Relaxed structures: C2/m Sr2Ru3O10(100) on I4/mcm Hf2Ge(101)

3 cells of Sr2Ru3O10(100) on 4 of Hf2Ge(101), with [001] along [010]; the film is strained by +1.5% and +0.5% in the plane and −0.9% along its normal. The learned potential PET-MAD placed the film on the substrate, for up to three pairs of terminations. DFT then relaxed up to 6 Å on each side of the interface, with the rest of the substrate held and the rest of the film rigid, and the same atoms of each slab alone.

The interface (24 Ge, 48 Hf, 90 O, 27 Ru and 18 Sr atoms), relaxed in r2SCAN+rVV10:
207
Lattice="-4.0476 5.1824 0 -13.2708 -10.3648 0 0 0 40.32" pbc="T T F"
Ge -12.842 -9.932 6.838
Hf -12.805 -7.228 6.774
Ge -11.548 -4.749 6.838
Ge -6.207 -4.749 6.838
Hf -11.511 -2.045 6.774
Hf -6.169 -2.045 6.774
Ge -4.913 0.433 6.838
Hf -4.875 3.137 6.774
Hf -14.263 -4.073 7.496
Hf -8.921 -4.073 7.496
Hf -7.628 1.109 7.496
Hf -2.286 1.109 7.496
Hf -15.464 -6.609 8.635
Hf -10.122 -6.609 8.635
Hf -8.828 -1.426 8.635
Hf -3.487 -1.426 8.635
Ge -12.773 -5.786 9.089
Ge -7.431 -5.786 9.089
Ge -6.137 -0.603 9.089
Ge -0.796 -0.603 9.089
Hf -12.655 -8.578 9.438
Hf -11.361 -3.396 9.438
Hf -6.019 -3.396 9.438
Hf -4.726 1.787 9.438
Hf -14.204 -4.047 10.74
Hf -8.862 -4.047 10.74
Hf -7.568 1.135 10.74
Hf -2.227 1.135 10.74
Ge -14.083 -6.829 11.113
Ge -12.789 -1.647 11.113
Ge -7.448 -1.647 11.113
Ge -6.154 3.536 11.113
Hf -11.413 -6.036 11.514
Hf -10.119 -0.854 11.514
Hf -4.777 -0.854 11.514
Hf -3.483 4.329 11.514
Hf -12.721 -8.623 12.822
Hf -11.438 -3.436 12.758
Hf -6.06 -3.442 12.792
Hf -4.806 1.73 12.817
Ge -8.739 -2.672 13.139
Ge -10.057 -7.853 13.192
Ge -2.142 2.504 13.188
Ge -3.429 -2.655 13.25
Hf -8.658 -5.454 13.524
Hf -14.001 -5.434 13.555
Hf -7.305 -0.265 13.608
Hf -2.025 -0.275 13.639
Hf -10.17 -0.926 14.707
Hf -11.506 -6.064 14.827
Hf -3.476 4.343 14.78
Ge -10.124 -3.658 15.142
Hf -4.85 -0.915 15.111
Ge -11.339 -8.823 15.313
Ge -8.775 1.488 15.294
Ge -3.432 1.539 15.271
Hf -14.014 -8 15.577
Hf -7.376 -2.921 15.551
Hf -12.743 -2.893 15.651
Hf -6.035 2.249 15.673
Hf -8.828 -5.415 16.677
Hf -2.003 -0.172 16.891
Hf -14.078 -5.464 17.145
Ge -10.327 -0.007 17.158
Ge -12.723 -9.794 17.273
Hf -7.545 -0.179 17.304
Ge -11.398 -4.587 17.363
O -5.424 3.136 17.505
O -9.245 -7.104 17.693
Hf -9.578 -2.563 17.67
Ge -4.598 0.058 17.8
Hf -3.338 2.841 17.802
Hf -11.216 -7.298 17.924
O -8.253 1.442 18.301
Hf -6.033 -2.868 18.642
O -13.949 -5.806 19.035
O -7.333 -1.2 19.172
O -5.207 0.608 19.524
O -11.943 -4.113 19.614
O -9.71 -2.888 19.583
Sr -6.758 2.747 19.613
O -2.95 2.544 19.72
Sr -11.66 -1.037 19.764
O -11.383 -7.263 19.87
Sr -15.992 -4.647 20.116
O -7 -3.805 20.188
O -5.082 -2.188 20.4
Ru -12.795 -5.388 20.798
O -9.572 -5.535 20.916
Ru -8.304 -2.131 20.88
Ru -6.365 -0.562 20.923
O -2.729 -0.368 20.91
O -9.574 -0.725 21.011
Ru -10.831 -3.953 21.132
Ru -3.938 1.245 21.11
O -7.463 1.002 21.181
O -14.087 -4.05 21.259
Ru -5.296 -4.065 21.306
O -13.94 -9.203 21.388
O -5.241 2.723 21.381
Ru -15.287 -7.638 21.496
Ru -9.866 -7.361 21.451
O -11.931 -2.335 21.691
O -13.633 -6.813 21.785
Ru -1.085 -0.629 21.908
O -16.441 -6.02 21.991
O -9.219 -3.28 22.105
O -5.031 0.026 22.167
O -11.751 -4.986 22.448
O -7.243 -1.459 22.38
O -3.034 1.78 22.754
O -5.571 -3.901 23.066
Sr -8.028 -5.336 23.195
Sr -3.788 -1.909 23.169
Sr -12.178 -8.589 23.281
O -9.924 -7.294 23.266
O -1.543 -0.692 23.573
O -15.169 -5.079 24.697
Sr -12.671 -3.73 24.701
O -10.746 -1.624 24.697
Sr -8.247 -0.275 24.701
O -6.322 1.831 24.697
Sr -3.823 3.18 24.701
O -13.2 -7.591 25.103
O -8.776 -4.136 25.103
O -4.353 -0.681 25.103
O -11.027 -5.807 25.356
O -6.603 -2.352 25.356
O -2.179 1.103 25.356
O -13.064 -10.012 26.46
Ru -14.201 -8.428 26.544
O -10.877 -8.309 26.453
Ru -12.149 -6.807 26.539
O -8.64 -6.557 26.46
Ru -15.203 -5.026 26.54
Ru -9.777 -4.973 26.544
O -6.453 -4.854 26.453
Ru -7.726 -3.352 26.539
O -4.216 -3.102 26.46
Ru -10.779 -1.571 26.54
Ru -5.353 -1.518 26.544
O -2.03 -1.399 26.453
Ru -3.302 0.103 26.539
Ru -6.355 1.884 26.54
O -15.472 -6.925 26.627
O -13.297 -5.238 26.62
O -11.048 -3.47 26.627
O -8.874 -1.783 26.62
O -6.625 -0.015 26.627
O -4.45 1.672 26.62
O -10.902 -5.975 27.729
O -6.479 -2.52 27.729
O -2.055 0.935 27.729
O -13.146 -7.651 27.981
O -8.722 -4.196 27.981
O -4.299 -0.741 27.981
O -15.232 -4.974 28.384
Sr -13.313 -2.875 28.382
O -10.809 -1.519 28.384
Sr -8.889 0.58 28.382
O -6.385 1.936 28.384
Sr -4.466 4.035 28.382
Sr -14.021 -6.525 29.978
O -12.085 -4.457 30.006
Sr -9.597 -3.07 29.978
O -7.662 -1.002 30.006
Sr -5.174 0.385 29.978
O -3.238 2.453 30.006
O -10.214 -6.845 30.388
O -5.79 -3.39 30.388
O -1.366 0.065 30.388
O -12.459 -8.527 30.71
O -8.035 -5.072 30.71
O -3.612 -1.617 30.71
O -16.257 -5.894 31.535
O -14.095 -4.202 31.542
O -11.833 -2.439 31.535
O -9.671 -0.747 31.542
O -7.41 1.016 31.535
O -5.247 2.708 31.542
Ru -13.51 -9.658 31.843
Ru -11.103 -7.777 31.846
Ru -9.087 -6.203 31.843
Ru -12.119 -4.4 31.808
Ru -6.679 -4.322 31.846
Ru -4.663 -2.748 31.843
Ru -7.696 -0.945 31.808
Ru -2.255 -0.867 31.846
Ru -3.272 2.51 31.808
O -14.663 -8.017 32.041
O -12.42 -6.264 32.049
O -10.239 -4.562 32.041
O -7.996 -2.809 32.049
O -5.816 -1.107 32.041
O -3.573 0.645 32.049
O -12.207 -8.85 33.071
O -7.784 -5.395 33.071
O -3.36 -1.94 33.071
O -9.997 -7.119 33.258
O -5.573 -3.664 33.258
O -1.149 -0.209 33.258
Sr -14.668 -5.696 33.368
Sr -10.244 -2.241 33.368
Sr -5.821 1.214 33.368
O -12.423 -4.003 33.514
O -7.999 -0.549 33.514
O -3.576 2.906 33.514

The strained slab of C2/m Sr2Ru3O10(100) alone (90 O, 27 Ru and 18 Sr atoms), relaxed in r2SCAN+rVV10:
135
Lattice="-4.0476 5.1824 0 -13.2708 -10.3648 0 0 0 28" pbc="T T F"
O -13.555 -2.527 7.029
O -9.133 0.926 7.029
O -4.71 4.381 7.029
Sr -15.721 -4.311 7.197
Sr -11.298 -0.856 7.197
Sr -6.873 2.6 7.197
O -11.898 -4.645 7.281
O -7.475 -1.19 7.281
O -3.052 2.265 7.281
O -14.128 -6.349 7.481
O -9.705 -2.894 7.481
O -5.281 0.561 7.481
O -13.907 -8.936 8.547
O -11.676 -7.196 8.546
O -9.483 -5.481 8.549
O -7.253 -3.74 8.546
O -5.06 -2.026 8.547
O -2.829 -0.286 8.546
Ru -15.221 -7.433 8.69
Ru -12.81 -5.55 8.689
Ru -10.797 -3.978 8.691
Ru -8.387 -2.095 8.69
Ru -6.374 -0.523 8.69
Ru -3.963 1.359 8.69
Ru -9.782 -7.358 8.758
Ru -5.358 -3.903 8.757
Ru -0.934 -0.448 8.758
O -16.292 -5.818 9
O -14.124 -4.124 9.001
O -11.868 -2.364 9.002
O -9.701 -0.669 9.001
O -7.445 1.092 9
O -5.277 2.786 9.002
O -13.886 -6.66 9.834
O -9.462 -3.205 9.835
O -5.038 0.25 9.835
O -11.708 -4.89 10.144
O -7.284 -1.435 10.144
O -2.861 2.02 10.143
Sr -12.294 -8.698 10.562
O -9.829 -7.301 10.573
Sr -7.87 -5.242 10.562
O -5.406 -3.846 10.572
Sr -3.447 -1.788 10.562
O -0.981 -0.391 10.573
O -15.149 -5.04 12.156
Sr -12.651 -3.691 12.16
O -10.726 -1.585 12.156
Sr -8.227 -0.236 12.16
O -6.302 1.87 12.156
Sr -3.804 3.218 12.16
O -13.18 -7.552 12.563
O -8.756 -4.097 12.563
O -4.333 -0.642 12.563
O -11.007 -5.768 12.816
O -6.583 -2.313 12.816
O -2.159 1.142 12.816
O -13.044 -9.973 13.919
O -10.857 -8.27 13.912
O -8.62 -6.518 13.919
O -6.434 -4.815 13.912
O -4.197 -3.063 13.919
O -2.01 -1.36 13.912
Ru -14.181 -8.389 14.003
Ru -12.13 -6.768 13.999
Ru -15.183 -4.987 14
Ru -9.757 -4.934 14.003
Ru -7.706 -3.313 13.999
Ru -10.759 -1.532 14
Ru -5.334 -1.479 14.003
Ru -3.282 0.142 13.999
Ru -6.336 1.923 14
O -15.452 -6.886 14.087
O -13.278 -5.199 14.079
O -11.028 -3.431 14.087
O -8.854 -1.744 14.079
O -6.605 0.024 14.087
O -4.43 1.711 14.079
O -10.883 -5.936 15.188
O -6.459 -2.481 15.188
O -2.035 0.974 15.188
O -13.126 -7.612 15.44
O -8.702 -4.157 15.44
O -4.279 -0.702 15.44
O -15.213 -4.935 15.843
Sr -13.293 -2.836 15.841
O -10.789 -1.48 15.843
Sr -8.869 0.619 15.841
O -6.365 1.975 15.843
Sr -4.446 4.074 15.841
Sr -14.001 -6.486 17.437
Sr -9.578 -3.031 17.437
Sr -5.154 0.424 17.437
O -12.065 -4.418 17.465
O -7.642 -0.963 17.465
O -3.218 2.492 17.465
O -10.194 -6.806 17.847
O -5.77 -3.351 17.847
O -1.347 0.104 17.847
O -12.439 -8.488 18.169
O -8.015 -5.034 18.169
O -3.592 -1.578 18.169
O -16.237 -5.855 18.994
O -14.075 -4.163 19.001
O -11.813 -2.4 18.994
O -9.651 -0.708 19.001
O -7.39 1.055 18.994
O -5.228 2.747 19.001
Ru -13.491 -9.619 19.302
Ru -11.083 -7.738 19.306
Ru -9.067 -6.164 19.302
Ru -12.099 -4.361 19.267
Ru -6.659 -4.283 19.306
Ru -4.643 -2.709 19.302
Ru -7.676 -0.906 19.267
Ru -2.236 -0.828 19.306
Ru -3.252 2.549 19.267
O -14.643 -7.978 19.5
O -12.4 -6.225 19.508
O -10.219 -4.523 19.5
O -7.977 -2.77 19.508
O -5.796 -1.068 19.5
O -3.553 0.684 19.508
O -12.188 -8.811 20.531
O -7.764 -5.356 20.531
O -3.34 -1.901 20.531
O -9.977 -7.08 20.717
O -5.553 -3.625 20.717
O -1.13 -0.17 20.717
Sr -14.648 -5.657 20.827
Sr -10.225 -2.202 20.827
Sr -5.801 1.253 20.827
O -12.403 -3.965 20.974
O -7.98 -0.51 20.974
O -3.556 2.945 20.974
